Relaxed point defects in ZrHf3C4 (R-3m)

Each is one defect in a periodic cell, named by the atoms that it adds and removes. Nearby atoms may have rearranged, and its site needn't be the most stable one. Unless it was free, the lattice is the bulk crystal's, which may come from another functional.

Cu in place of one Hf atom (C36CuHf26Zr9, net moment 1.1 μB), relaxed in r2SCAN:
72
Lattice="9.8815 0 0 -4.9407 -8.5576 0 13.1753 7.6068 -10.7591" pbc="T T T"
C 6.589 -1.901 -9.4
C 9.882 -1.9 -9.383
C 13.174 -1.9 -9.385
C 8.237 0.951 -9.383
C 11.529 0.951 -9.388
C 14.82 0.953 -9.383
C 9.882 3.801 -9.385
C 13.176 3.801 -9.383
C 16.468 3.803 -9.395
Hf 4.944 -2.851 -8.053
Hf 8.235 -2.853 -8.055
Hf 6.587 0 -8.055
Hf 9.879 -0.001 -8.056
Hf 13.178 -0.008 -8.064
Hf 11.523 2.859 -8.064
Hf 14.823 2.853 -8.056
Hf 11.525 -2.845 -8.046
Hf 8.24 2.846 -8.046
C 3.294 -3.803 -6.714
C 6.586 -3.804 -6.72
C 9.883 -3.806 -6.72
C 4.939 -0.952 -6.72
C 8.234 -0.951 -6.701
C 11.53 -0.952 -6.718
C 6.586 1.904 -6.72
C 9.881 1.904 -6.718
C 13.176 1.902 -6.707
Hf 4.943 -4.755 -5.376
Hf 8.233 -4.752 -5.376
Hf 3.294 -1.899 -5.376
Hf 6.603 -1.893 -5.354
Hf 9.864 -1.892 -5.35
Hf 4.943 0.948 -5.376
Hf 8.234 0.931 -5.35
Hf 11.527 0.95 -5.378
Hf 6.586 3.803 -5.379
C 8.234 -2.884 -4.064
C 6.561 0.015 -4.064
C 9.906 0.014 -4.062
C 4.95 -2.847 -4.039
C 11.519 -2.847 -4.037
C 13.175 0.001 -4.045
C 8.235 2.842 -4.037
C 11.529 2.852 -4.045
C 14.821 2.852 -4.043
Hf 3.294 -3.803 -2.703
Hf 6.599 -3.786 -2.705
Hf 9.872 -3.788 -2.705
Cu 8.231 -0.953 -2.676
Hf 11.508 -0.951 -2.706
Hf 4.961 -0.95 -2.705
Hf 6.596 1.885 -2.705
Hf 9.872 1.884 -2.706
Hf 13.175 1.902 -2.707
C 3.293 -7.573 -1.351
C 1.648 -4.754 -1.375
C 4.94 -4.753 -1.373
C 8.234 -4.743 -1.381
C 0.029 -1.919 -1.351
C 3.294 -1.902 -1.373
C 6.562 -1.916 -1.354
C 4.95 0.945 -1.381
C 11.519 0.946 -1.379
Zr 0.001 -5.704 -0.001
Zr 3.295 -5.71 -0.007
Zr 6.585 -5.704 -0.004
Zr 4.944 -2.851 -0.005
Zr 1.644 -2.849 -0.007
Zr 8.235 -2.836 -0.027
Zr 3.293 -0.002 -0.004
Zr 6.602 -0.008 -0.027
Zr 9.869 -0.007 -0.023

Cu in place of one Zr atom (C36CuHf27Zr8, net moment 1.2 μB), relaxed in r2SCAN:
72
Lattice="9.8815 0 0 -4.9407 -8.5576 0 13.1753 7.6068 -10.7591" pbc="T T T"
Zr 18.116 4.754 -10.756
C 6.571 -1.911 -9.365
C 9.902 -1.914 -9.362
C 13.176 -1.902 -9.384
C 11.518 0.945 -9.39
C 14.833 0.944 -9.392
C 8.234 0.974 -9.362
C 9.881 3.804 -9.384
C 13.175 3.816 -9.392
C 16.47 3.804 -9.387
Hf 4.944 -2.851 -8.059
Hf 8.235 -2.834 -8.079
Hf 11.525 -2.849 -8.062
Hf 6.604 -0.009 -8.079
Hf 9.867 -0.008 -8.075
Hf 13.175 -0.003 -8.06
Hf 8.236 2.848 -8.062
Hf 11.525 2.854 -8.06
Hf 14.824 2.853 -8.057
C 6.588 -3.806 -6.715
C 9.883 -3.807 -6.712
C 8.235 -0.95 -6.729
C 4.939 -0.95 -6.715
C 11.53 -0.95 -6.713
C 6.586 1.904 -6.712
C 9.883 1.903 -6.713
C 13.176 1.902 -6.72
C 18.115 4.754 -6.725
Hf 3.291 -1.894 -5.371
Hf 6.59 -1.9 -5.377
Hf 9.882 -1.903 -5.38
Hf 4.944 0.944 -5.388
Hf 11.526 0.95 -5.382
Hf 8.234 0.952 -5.38
Hf 6.588 3.803 -5.38
Hf 9.886 3.797 -5.371
Hf 13.171 3.81 -5.388
C 0.001 -5.705 -4.034
C 4.94 -2.853 -4.039
C 8.233 -2.853 -4.046
C 11.531 -2.855 -4.047
C 6.586 -0.001 -4.046
C 9.881 -0.001 -4.03
C 13.178 -0.001 -4.044
C 8.233 2.856 -4.047
C 11.528 2.855 -4.044
Hf 3.292 -3.804 -2.702
Hf 6.591 -3.805 -2.699
Hf 9.88 -3.799 -2.697
Hf 4.941 -0.948 -2.699
Hf 8.249 -0.942 -2.684
Hf 11.512 -0.942 -2.68
Hf 6.591 1.898 -2.697
Hf 9.881 1.883 -2.68
Hf 13.172 1.9 -2.7
C 1.646 -4.755 -1.372
C 4.941 -4.767 -1.367
C 8.235 -4.755 -1.375
C 3.283 -1.895 -1.367
C 6.598 -1.896 -1.369
C 9.882 -1.925 -1.397
C 4.94 0.951 -1.375
C 8.214 0.963 -1.397
C 11.545 0.96 -1.394
Zr -3.309 -5.73 0
Zr 0 -5.705 -0.003
Zr 3.307 -5.729 0
Zr -1.632 -2.828 0
Zr 1.633 -2.829 0
Cu 0 0 0
Zr 3.265 0 0
Zr 6.617 0 0

Cu in place of one C atom (C35CuHf27Zr9), relaxed in r2SCAN:
72
Lattice="9.8815 0 0 -4.9407 -8.5576 0 13.1753 7.6068 -10.7591" pbc="T T T"
Zr 9.881 1.905 -10.757
Zr 13.177 1.903 -10.758
Zr 16.47 1.897 -10.756
Zr 14.818 4.757 -10.756
Zr 18.121 4.757 -10.755
Zr 16.472 7.604 -10.757
Cu 6.588 -1.901 -9.383
C 9.886 -1.904 -9.382
C 13.171 -1.903 -9.385
C 8.235 0.956 -9.382
C 11.528 0.951 -9.388
C 14.822 0.955 -9.384
C 9.878 3.8 -9.385
C 13.179 3.801 -9.384
C 16.469 3.803 -9.383
Hf 11.526 -2.851 -8.054
Hf 9.875 -0.004 -8.058
Hf 13.181 -0.004 -8.058
Hf 8.235 2.85 -8.054
Hf 11.528 2.859 -8.058
Hf 14.821 2.852 -8.053
Hf 4.818 -2.924 -7.949
Hf 8.357 -2.923 -7.948
Hf 6.588 0.141 -7.948
C 3.29 -3.805 -6.707
C 6.587 -3.802 -6.717
C 9.886 -3.807 -6.711
C 4.942 -0.952 -6.717
C 8.231 -0.953 -6.721
C 11.529 -0.949 -6.709
C 6.587 1.907 -6.711
C 9.883 1.902 -6.709
C 13.174 1.901 -6.712
Hf 1.649 -4.753 -5.355
Hf 6.588 -1.901 -5.39
Hf 9.896 -1.89 -5.352
Hf 13.159 -1.895 -5.363
Hf 11.524 0.949 -5.392
Hf 8.252 0.957 -5.352
Hf 14.808 0.957 -5.359
Hf 9.879 3.786 -5.363
Hf 13.173 3.788 -5.359
C 9.879 -0.001 -4.052
C 4.942 -2.852 -4.035
C 8.236 -2.855 -4.044
C 11.526 -2.852 -4.044
C 6.586 0.002 -4.044
C 13.178 0.001 -4.041
C 8.234 2.851 -4.044
C 11.53 2.854 -4.041
C 14.821 2.852 -4.042
Hf 3.298 -3.801 -2.692
Hf 6.571 -3.809 -2.732
Hf 9.895 -3.808 -2.722
Hf 4.928 -0.963 -2.732
Hf 8.233 -0.952 -2.704
Hf 11.544 -0.957 -2.718
Hf 6.59 1.916 -2.722
Hf 9.884 1.918 -2.718
Hf 13.173 1.9 -2.725
C 1.648 -4.754 -1.377
C 4.939 -4.754 -1.379
C 8.235 -4.754 -1.375
C 3.293 -1.903 -1.379
C 6.591 -1.9 -1.374
C 9.881 -1.901 -1.378
C 11.526 0.95 -1.38
C 4.942 0.951 -1.375
C 8.235 0.95 -1.378
Zr 8.234 -2.978 -0.112
Zr 6.478 0.062 -0.112
Zr 9.992 0.064 -0.112
